Relaxed structures from a DFT study of interstitial H in amorphous In-Zn oxide (In:Zn = 1:1)

They can include metastable forms and reference structures, such as a clean host or a free molecule. Learned potentials proposed many of the starting structures, and made any amorphous part.

A periodic cell (HIn36O90Zn36, charge -1), relaxed in r2SCAN:
163
Lattice="12.7925 0 0 0 12.7925 0 0 0 12.7925" pbc="T T T"
Zn 9.093 9.694 0.097
O 2.915 3.959 0.323
O 8.46 5.936 0.438
In 12.539 0.922 0.584
O 1.785 1.348 0.601
Zn 4.806 3.374 0.699
O 11.332 6.396 0.654
In 6.579 6.842 0.715
O 11.919 3.087 0.841
In 0.139 8.054 0.76
O 7.367 8.905 0.823
O 8.634 2.68 0.861
In 5.747 12.631 0.909
O 3.775 12.041 1.003
O 10.563 0.666 1.201
O 1.371 6.47 1.214
O 7.724 0.044 1.331
O 1.411 10.19 1.254
Zn 12.454 4.988 1.489
In 3.406 9.866 1.896
O 9.48 10.159 1.923
Zn 9.68 6.139 1.985
Zn 7.392 1.906 2.217
In 10.343 2.673 2.209
Zn 2.377 3.583 2.221
In 2.469 0.214 2.306
O 5.831 3.057 2.403
O 0.43 12.618 2.407
O 12.206 8.71 2.538
In 9.516 12.162 2.487
O 5.821 6.876 2.599
O 0.809 4.484 2.922
In 7.565 9.442 2.869
O 5.404 9.94 2.949
O 10.346 4.643 2.991
Zn 2.208 6.362 3.031
O 8.923 7.601 2.99
Zn 10.431 8.832 3.04
In 0.277 10.534 3.013
O 3.062 8.149 3.124
O 5.734 0.217 3.213
O 2.844 1.987 3.275
O 3.617 4.857 3.304
O 8.879 1.341 3.388
In 5.836 5.018 3.609
O 2.904 11.387 3.677
O 11.246 11.664 3.796
In 4.798 1.946 3.975
O 11.579 2.125 3.967
H 7.584 4.914 3.993
Zn 12.446 0.432 4.102
O 8.324 11.253 4.052
In 4.9 8.14 4.152
Zn 4.833 11.417 4.181
Zn 0.068 3.578 4.42
Zn 7.184 12.686 4.557
O 7.066 8.591 4.833
Zn 10.037 4.882 4.881
O 0.815 9.736 4.913
Zn 9.851 1.75 4.972
Zn 8.785 7.6 4.965
O 10.248 9.096 5.004
O 5.347 3.523 5.226
O 1.724 6.28 5.152
O 4.936 6.34 5.296
In 3.262 4.761 5.397
In 10.028 11.155 5.429
O 4.063 0.685 5.542
O 0.914 0.083 5.624
Zn 2.327 1.502 5.744
O 1.654 3.329 5.665
O 3.744 9.401 5.731
O 9.118 3.333 5.817
In 2.274 11.158 5.758
O 5.96 11.386 5.798
O 11.79 4.351 5.91
Zn 11.982 9.112 5.871
O 9.601 6.336 6.023
In 1.955 8.149 6.02
O 7.26 1.057 6.106
O 10.325 0.433 6.316
Zn 0.278 5.717 6.413
In 7.046 3.181 6.493
In 7.064 9.775 6.537
O 12.481 7.536 6.896
O 11.609 10.837 6.931
Zn 12.235 0.119 7.029
O 8.619 11.032 7.034
In 5.382 0.164 7.132
In 5.424 6.255 7.308
In 10.596 3.243 7.362
O 3.792 4.721 7.44
O 1.741 9.864 7.478
In 8.588 0.316 7.643
Zn 0.959 3.147 7.561
O 7.106 4.966 7.562
O 3.171 7.432 7.663
O 5.986 8.439 7.722
O 3.74 11.678 7.739
O 2.408 1.78 7.791
In 10.588 6.943 7.755
In 3.885 9.45 7.946
O 5.734 2.215 7.989
O 12.178 2.041 8.058
O 9.486 8.636 8.165
O 0.946 5.017 8.254
Zn 10.155 10.479 8.312
Zn 0.218 10.456 8.418
O 8.905 2.383 8.471
O 10.405 4.937 8.529
In 3.897 2.953 8.593
O 0.55 12.397 8.67
O 6.796 12.635 8.833
In 2.591 0.048 9.07
In 2.813 5.925 9.064
In 8.37 4.75 9.25
O 5.104 6.251 9.405
O 9.661 12.293 9.361
Zn 12.387 5.287 9.649
O 11.598 10.216 9.695
In 6.267 7.953 9.844
In 12.617 1.01 10.025
O 4.246 1.156 10.01
O 11.362 6.883 9.951
Zn 9.039 8.523 10.002
O 4.386 9.293 9.956
Zn 9.514 1.508 10.08
In 6.277 1.649 10.053
O 8.163 6.678 10.154
O 3.478 4.148 10.25
O 7.463 9.588 10.431
O 6.868 3.694 10.455
In 7.726 11.657 10.547
O 1.69 1.68 10.57
Zn 11.893 8.573 10.639
Zn 5.265 4.949 10.845
O 2.473 6.722 10.984
Zn 10.918 11.489 11.02
O 2.575 11.782 11.006
O 7.932 1.018 11.142
O 11.062 1.733 11.125
O 0.213 4.365 11.2
O 9.64 4.376 11.212
Zn 4.194 10.805 11.199
Zn 1.912 3.449 11.345
Zn 3.671 8.069 11.47
In 9.978 6.427 11.71
O 10.059 8.534 11.69
Zn 11.347 3.549 11.812
O 5.635 7.586 11.824
O 0.499 9.023 11.799
O 12.557 12.275 11.778
O 5.959 11.477 11.864
In 3.21 0.834 11.968
O 9.287 11.466 12.012
Zn 1.134 10.837 12.147
In 7.852 4.046 12.372
Zn 6.055 9.543 12.405
Zn 2.305 5.709 12.556
O 5.062 1.601 12.675
O 5.88 4.848 12.724
O 4.022 9.476 12.735
Zn 8.994 0.691 12.754

A periodic cell (HIn36O90Zn36, charge -1), relaxed in HSE06:
163
Lattice="12.7925 0 0 0 12.7925 0 0 0 12.7925" pbc="T T T"
Zn 9.056 9.689 0.083
O 2.912 3.964 0.322
O 8.444 5.935 0.439
In 12.524 0.906 0.593
O 1.77 1.275 0.559
Zn 4.799 3.382 0.697
O 11.306 6.379 0.675
In 6.561 6.817 0.694
In 0.051 7.997 0.767
O 7.341 8.882 0.82
O 8.623 2.677 0.862
O 11.906 3.051 0.859
In 5.739 12.621 0.917
O 3.794 12.005 1.043
O 10.545 0.644 1.189
O 1.345 6.493 1.228
O 7.702 0.042 1.344
O 1.429 10.29 1.284
Zn 12.356 4.955 1.601
In 3.39 9.871 1.895
O 9.43 10.176 1.912
Zn 9.628 6.127 2.003
Zn 7.381 1.916 2.219
In 10.327 2.647 2.208
Zn 2.367 3.597 2.217
In 2.456 0.2 2.286
O 5.822 3.07 2.409
O 0.418 12.646 2.425
O 12.171 8.766 2.495
In 9.501 12.166 2.494
O 5.811 6.852 2.574
O 0.802 4.475 2.95
In 7.558 9.44 2.857
O 5.408 9.933 2.937
O 10.376 4.633 2.972
Zn 2.236 6.374 2.998
O 8.921 7.622 2.982
Zn 10.409 8.877 3.037
In 0.256 10.554 2.998
O 3.077 8.164 3.122
O 5.739 0.236 3.226
O 2.859 1.975 3.223
O 3.611 4.864 3.317
O 8.886 1.352 3.38
In 5.835 5.012 3.602
O 2.907 11.415 3.698
O 11.234 11.661 3.784
In 4.781 1.954 3.964
O 11.567 2.133 3.977
H 7.585 4.917 3.962
Zn 12.428 0.438 4.111
In 4.915 8.134 4.118
O 8.331 11.259 4.058
Zn 4.834 11.422 4.162
Zn 0.076 3.565 4.457
Zn 7.182 12.688 4.56
O 7.069 8.603 4.824
Zn 10.075 4.861 4.891
O 0.809 9.715 4.88
Zn 9.843 1.745 4.985
Zn 8.797 7.617 4.951
O 10.26 9.11 4.997
O 5.366 3.522 5.205
O 1.734 6.29 5.175
O 4.941 6.357 5.278
In 3.262 4.773 5.39
In 10.034 11.15 5.429
O 0.913 0.08 5.629
O 4.082 0.731 5.562
O 1.676 3.329 5.683
O 3.748 9.416 5.716
In 2.232 11.137 5.718
Zn 2.332 1.49 5.786
O 9.132 3.331 5.83
O 5.954 11.396 5.788
Zn 11.99 9.092 5.873
O 11.815 4.345 5.971
O 9.649 6.356 5.975
In 1.998 8.157 5.993
O 7.281 1.052 6.111
O 10.327 0.4 6.299
Zn 0.301 5.73 6.447
In 7.054 3.177 6.462
In 7.043 9.793 6.513
O 12.473 7.528 6.922
O 11.619 10.828 6.924
Zn 12.234 0.129 7.036
O 8.621 11.001 7.027
In 5.395 0.166 7.12
In 5.433 6.288 7.276
In 10.575 3.263 7.414
O 3.816 4.732 7.417
O 1.753 9.875 7.441
O 7.069 4.967 7.518
In 8.605 0.288 7.639
Zn 0.947 3.158 7.572
O 3.196 7.451 7.644
In 10.596 6.902 7.747
O 5.988 8.463 7.712
O 2.419 1.8 7.817
O 3.782 11.688 7.782
In 3.885 9.473 7.926
O 5.747 2.219 7.965
O 12.171 2.05 8.058
O 9.548 8.596 8.197
O 0.993 5.027 8.306
Zn 10.174 10.45 8.301
Zn 0.231 10.476 8.4
O 8.922 2.305 8.454
O 10.226 4.967 8.489
In 3.926 2.965 8.563
O 0.586 12.41 8.665
O 6.808 12.63 8.819
In 2.891 5.936 9.04
In 2.628 0.068 9.075
In 8.286 4.822 9.223
O 5.133 6.256 9.38
O 9.663 12.267 9.361
O 11.624 10.216 9.692
Zn 12.699 5.477 9.841
In 6.218 7.99 9.851
O 4.349 9.269 9.941
In 12.65 0.989 10.025
O 4.288 1.179 10.019
In 6.324 1.656 9.985
O 11.411 6.841 9.999
Zn 9.004 8.494 10.001
Zn 9.54 1.487 10.086
O 3.531 4.145 10.219
O 8.111 6.685 10.19
O 6.91 3.691 10.435
O 7.452 9.594 10.374
In 7.699 11.646 10.545
O 1.716 1.663 10.558
Zn 11.865 8.586 10.648
Zn 5.29 4.948 10.836
O 2.414 6.699 10.932
Zn 10.894 11.487 10.997
O 2.581 11.784 11.003
O 7.931 1.006 11.124
O 11.122 1.806 11.063
Zn 4.176 10.77 11.192
O 9.695 4.392 11.259
Zn 2.032 3.38 11.358
O 0.381 4.466 11.388
Zn 3.623 8.027 11.474
In 9.973 6.42 11.72
O 10.038 8.511 11.689
Zn 11.426 3.587 11.822
O 5.595 7.572 11.825
O 12.527 12.285 11.769
O 0.444 9.022 11.862
O 5.944 11.443 11.879
In 3.232 0.796 11.968
O 9.257 11.451 11.994
Zn 1.103 10.841 12.173
In 7.891 4.045 12.357
Zn 2.024 5.641 12.481
Zn 5.983 9.521 12.466
O 5.02 1.575 12.735
O 5.918 4.819 12.701
O 3.97 9.448 12.733
Zn 8.956 0.671 12.761
